Relaxed structures: Fm-3m AgBr(100) on Fm-3m NaBr(100)

1 cell of AgBr(100) on 1 of NaBr(100), with [01-1] along [011]; the film is strained by +2.6% and +2.6% in the plane and −2.2% along its normal. The learned potential PET-MAD placed the film on the substrate, for up to three pairs of terminations. DFT then relaxed up to 6 Å on each side of the interface, with the rest of the substrate held and the rest of the film rigid, and the same atoms of each slab alone.

The interface (8 Ag, 15 Br and 7 Na atoms), relaxed in r2SCAN+rVV10:
30
Lattice="4.165 0 0 0 4.165 0 0 0 53.76" pbc="T T F"
Br 2.084 2.077 6.68
Na 0.003 4.162 6.809
Na 2.091 2.085 9.671
Br 0 4.162 9.708
Na 0 0 12.641
Br 2.083 2.083 12.641
Br 0 0 15.586
Na 2.083 2.083 15.586
Na 0 0 18.531
Br 2.083 2.083 18.531
Br 0.021 0.013 21.473
Na 2.104 2.096 21.482
Na 0.022 0.025 24.439
Br 2.105 2.107 24.43
Br 0.037 0.034 27.324
Ag 2.122 2.113 27.299
Ag 0.047 0.061 30.132
Br 2.13 2.138 30.105
Br 0.058 0.055 32.918
Ag 2.14 2.138 32.918
Ag 0.058 0.055 35.726
Br 2.14 2.138 35.726
Br 0.058 0.055 38.533
Ag 2.14 2.138 38.533
Ag 0.058 0.055 41.341
Br 2.14 2.138 41.341
Br 0.064 0.067 44.096
Ag 2.154 2.151 44.263
Ag 0.062 0.067 46.837
Br 2.139 2.15 47.075

The strained slab of Fm-3m AgBr(100) alone (8 Ag and 8 Br atoms), relaxed in r2SCAN+rVV10:
16
Lattice="4.165 0 0 0 4.165 0 0 0 33.6" pbc="T T F"
Br 0.044 0.674 6.871
Ag 2.116 3.101 7.329
Ag 0.087 4.154 9.635
Br 2.165 2.076 9.845
Br 0.07 0.054 12.588
Ag 2.152 2.137 12.588
Ag 0.07 0.054 15.395
Br 2.152 2.137 15.395
Br 0.07 0.054 18.203
Ag 2.152 2.137 18.203
Ag 0.07 0.054 21.01
Br 2.152 2.137 21.01
Br 0.076 0.066 23.766
Ag 2.166 2.15 23.932
Ag 0.074 0.066 26.506
Br 2.151 2.149 26.744
